Relaxed structures from a DFT study of the etch step (*O)3Si(CH3) + HF(g) + H2O(g) → (*O)3SiF + CH4(g) + H2O(g) (HF replacing CH3, with H2O as the proton's relay) on amorphous SiO2 with 4.1 Si-CH3 per nm²

They can include metastable forms, forms that only their symmetry keeps from distorting, and reference structures, such as a clean host or a free molecule. Many lattices were held, and may come from another functional. Learned potentials proposed many of the starting structures, and made any amorphous part.

A slab (5 C, 1 F, 21 H, 54 O and 29 Si atoms), relaxed in r2SCAN+rVV10 with the first 34 atoms held:
110
Lattice="12.0481 0 0 -0.1842 12.0409 0 0 0 27.5" pbc="T T F"
H 6.495 8.504 6
H 1.397 2.37 6.221
H 5.891 4.253 6.189
H 11.44 11.547 6.236
O 0.269 11.59 6.618
O 0.771 2.226 6.933
O 8.161 3.645 7.092
H 10.634 4.226 7.212
Si 6.606 3.958 7.436
Si 6.571 8.685 7.449
Si 0.771 0.764 7.654
O 7.192 10.182 7.744
H 2.94 4.14 7.884
Si 9.444 3.98 8.027
O 5.941 2.668 8.148
O 7.549 7.546 8.092
O 5.076 8.57 8.086
O 2.237 0.405 8.21
O 6.488 5.182 8.481
O 9.145 0.083 8.704
O 11.695 0.874 8.784
O 9.067 5.368 8.81
O 3.884 10.753 8.875
O 9.703 2.679 8.951
Si 7.654 6.183 8.968
Si 7.948 10.878 9
Si 3.326 0.06 9.346
Si 10.2 1.178 9.301
Si 4.285 9.267 9.312
O 8.806 9.659 9.647
O 2.968 8.441 9.835
O 6.863 11.426 10.101
O 5.329 9.28 10.562
O 2.308 11.819 10.685
Si 3.002 4.308 9.335
O 2.994 5.902 9.482
O 4.469 1.165 9.66
Si 5.354 2.518 9.661
O 4.372 3.748 9.988
O 1.787 3.627 10.168
O 7.332 6.45 10.529
Si 2.847 7.032 10.598
O 6.526 2.619 10.792
O 10.349 1.09 10.9
Si 9.215 9.479 11.207
O 1.417 6.815 11.337
O 10.692 10.048 11.443
O 11.719 3.286 11.576
O 4.14 7.036 11.593
Si 1.29 3.344 11.687
O 9.045 7.967 11.717
Si 7.108 11.46 11.713
O 9.032 3.15 11.805
Si 10.457 2.341 11.926
Si 4.986 8.399 11.92
O 7.964 0.838 12.034
Si 7.594 2.401 11.986
Si 7.707 7.078 11.97
Si 2.023 0.321 12.129
O 8.183 10.339 12.098
O 1.975 1.955 12.216
O 0.334 11.859 12.348
O 6.427 7.957 12.513
O 1.67 4.597 12.681
Si 11.459 10.609 12.747
Si 1.172 6.155 12.808
O 5.893 11.29 12.768
O 3.999 9.267 12.864
O 8.056 5.982 13.081
O 0.341 9.363 13.19
O 2.788 11.666 13.247
O 10.755 1.78 13.4
O 11.723 6.193 13.446
O 7.047 2.7 13.492
O 1.958 7.206 13.793
Si 3.385 10.318 13.94
O 10.419 11.198 13.863
H 8.923 3.469 14.204
H 10.433 4.283 14.276
Si 1.165 8.55 14.325
Si 5.993 11.221 14.433
Si 10.348 0.66 14.498
Si 8.564 5.823 14.638
H 7.068 9.082 14.721
H 8.303 10.333 14.696
O 8.778 0.974 14.828
Si 7.383 1.795 14.819
C 9.459 4.217 14.763
O 2.273 9.58 14.865
O 6.236 0.699 15
Si 11.316 6.643 15.004
O 9.723 6.95 14.993
C 7.301 10.098 15.05
O 4.555 10.707 14.958
O 0.058 8.039 15.38
H 6.342 5.307 15.521
H 6.685 7.036 15.663
H 0.371 0.707 15.796
H 9.594 3.881 15.791
C 7.119 6.038 15.761
H 11.96 4.386 15.869
C 11.355 0.829 16.021
F 7.31 2.764 16.06
H 7.296 10.112 16.144
C 11.93 5.41 16.242
H 11.214 1.808 16.484
H 0.897 5.696 16.53
H 11.081 0.064 16.752
H 7.405 5.893 16.806
H 11.319 5.423 17.149

A slab (5 C, 1 F, 21 H, 54 O and 29 Si atoms), relaxed in r2SCAN+rVV10 with the first 34 atoms held:
110
Lattice="12.0481 0 0 -0.1842 12.0409 0 0 0 27.5" pbc="T T F"
H 6.495 8.504 6
H 1.397 2.37 6.221
H 5.891 4.253 6.189
H 11.44 11.547 6.235
O 0.269 11.591 6.618
O 0.771 2.226 6.933
O 8.161 3.645 7.092
H 10.633 4.226 7.212
Si 6.606 3.958 7.436
Si 6.571 8.685 7.449
Si 0.771 0.764 7.654
O 7.192 10.182 7.743
H 2.94 4.14 7.884
Si 9.444 3.98 8.027
O 5.941 2.668 8.148
O 7.549 7.546 8.092
O 5.076 8.57 8.086
O 2.237 0.405 8.21
O 6.488 5.182 8.481
O 9.145 0.083 8.704
O 11.695 0.874 8.784
O 9.067 5.368 8.81
O 3.884 10.753 8.875
O 9.703 2.679 8.951
Si 7.654 6.183 8.968
Si 7.948 10.878 9
Si 3.326 0.06 9.347
Si 10.2 1.178 9.301
Si 4.285 9.267 9.312
O 8.806 9.659 9.647
O 2.968 8.441 9.835
O 6.863 11.426 10.101
O 5.329 9.28 10.562
O 2.308 11.819 10.685
Si 3.002 4.309 9.335
O 2.994 5.903 9.483
O 4.469 1.165 9.66
Si 5.354 2.519 9.661
O 4.371 3.748 9.988
O 1.787 3.629 10.169
O 7.333 6.449 10.529
Si 2.846 7.033 10.599
O 6.525 2.62 10.792
O 10.347 1.091 10.9
Si 9.214 9.481 11.208
O 1.415 6.817 11.338
O 10.69 10.052 11.443
O 11.718 3.286 11.575
O 4.138 7.037 11.595
Si 1.29 3.346 11.687
O 9.045 7.968 11.717
Si 7.108 11.462 11.713
O 9.032 3.152 11.803
Si 10.456 2.343 11.924
Si 4.986 8.399 11.921
O 7.962 0.841 12.036
Si 7.594 2.404 11.986
Si 7.708 7.078 11.97
Si 2.023 0.324 12.128
O 8.182 10.34 12.098
O 1.977 1.959 12.216
O 0.333 11.866 12.346
O 6.428 7.955 12.513
O 1.666 4.6 12.683
Si 11.46 10.615 12.745
Si 1.169 6.159 12.81
O 5.892 11.291 12.768
O 4.001 9.268 12.865
O 8.061 5.979 13.078
O 0.348 9.372 13.183
O 2.786 11.667 13.246
O 10.751 1.784 13.399
O 11.72 6.199 13.447
O 7.053 2.708 13.494
O 1.955 7.209 13.793
Si 3.386 10.321 13.94
O 10.423 11.202 13.866
H 8.941 3.467 14.213
H 10.448 4.285 14.3
Si 1.165 8.556 14.321
Si 5.991 11.227 14.432
Si 10.348 0.665 14.499
Si 8.566 5.823 14.637
H 7.069 9.089 14.71
H 8.302 10.342 14.704
O 8.777 0.976 14.829
Si 7.384 1.8 14.819
C 9.468 4.22 14.775
O 2.274 9.583 14.865
O 6.234 0.706 14.996
Si 11.313 6.654 15.005
O 9.719 6.957 14.991
C 7.299 10.102 15.049
O 4.554 10.712 14.958
O 0.052 8.051 15.375
H 6.343 5.298 15.504
H 6.679 7.028 15.654
H 0.375 0.749 15.782
H 9.593 3.888 15.806
H 0.048 4.432 15.828
C 7.115 6.03 15.753
C 11.359 0.843 16.019
F 7.312 2.768 16.062
H 7.286 10.107 16.143
C 11.918 5.421 16.251
H 11.199 1.816 16.491
H 11.112 0.066 16.746
H 0.811 5.787 16.669
H 7.393 5.882 16.8
H 11.213 5.309 17.079
